Relaxed surfaces of TiC (Fm-3m)

Miller indices refer to the conventional cell with roughly a = 4.3 Å. A slab's termination, or an adsorbate's site, needn't be the most stable one. Unless it was free, the lattice is the bulk crystal's, which may come from another functional.

A (100) slab (4 C and 4 Ti atoms), relaxed in RPBE:
8
Lattice="3.0826 0 0 0 3.0826 0 0 0 21.2392" pbc="T T F"
C 1.541 1.541 7.309
Ti 0 0 7.432
C 0 0 9.529
Ti 1.541 1.541 9.546
Ti 0 0 11.693
C 1.541 1.541 11.71
Ti 1.541 1.541 13.807
C 0 0 13.93

A (100) slab with N added as an adsorbate (16 C, 1 N and 16 Ti atoms), relaxed in RPBE with the first 16 atoms held:
33
Lattice="6.1652 0 0 0 6.1652 0 0 0 21.2392" pbc="T T F"
C 1.541 1.541 6.059
C 4.624 1.541 6.059
C 1.541 4.624 6.059
C 4.624 4.624 6.059
Ti 0 0 6.182
Ti 3.083 0 6.182
Ti 0 3.083 6.182
Ti 3.083 3.083 6.182
C 0 0 8.279
C 3.083 0 8.279
Ti 1.541 1.541 8.296
Ti 4.624 1.541 8.296
C 0 3.083 8.279
C 3.083 3.083 8.279
Ti 1.541 4.624 8.296
Ti 4.624 4.624 8.296
Ti 0.015 0 10.436
Ti 3.068 0 10.436
C 1.541 1.551 10.438
Ti 3.092 3.083 10.416
Ti 6.156 3.083 10.416
C 1.541 4.614 10.438
C 4.624 1.523 10.498
C 4.624 4.642 10.498
Ti 1.541 1.658 12.528
Ti 1.541 4.507 12.528
Ti 4.624 1.578 12.592
Ti 4.624 4.587 12.592
C 3.116 3.083 12.672
C 6.132 3.083 12.672
C 0.159 0 12.848
C 2.923 0 12.848
N 1.541 0 13.662

A (100) slab with N added as an adsorbate (16 C, 1 N and 16 Ti atoms), relaxed in RPBE with the first 16 atoms held:
33
Lattice="6.1652 0 0 0 6.1652 0 0 0 21.2392" pbc="T T F"
C 1.541 1.541 6.059
C 4.624 1.541 6.059
C 1.541 4.624 6.059
C 4.624 4.624 6.059
Ti 0 0 6.182
Ti 3.083 0 6.182
Ti 0 3.083 6.182
Ti 3.083 3.083 6.182
C 0 0 8.279
C 3.083 0 8.279
Ti 1.541 1.541 8.296
Ti 4.624 1.541 8.296
C 0 3.083 8.279
C 3.083 3.083 8.279
Ti 1.541 4.624 8.296
Ti 4.624 4.624 8.296
Ti 0.003 0.003 10.348
Ti 3.081 3.081 10.423
Ti 3.078 0.006 10.451
C 1.53 1.53 10.472
C 4.629 1.537 10.486
Ti 0.006 3.078 10.451
C 1.537 4.629 10.486
C 4.634 4.634 10.463
Ti 4.578 4.578 12.545
Ti 1.6 1.6 12.604
Ti 4.576 1.597 12.574
Ti 1.597 4.576 12.574
C 3.072 3.072 12.686
C 6.161 3.105 12.664
C 3.105 6.161 12.664
C 5.981 5.981 13.347
N 0.521 0.521 14.073
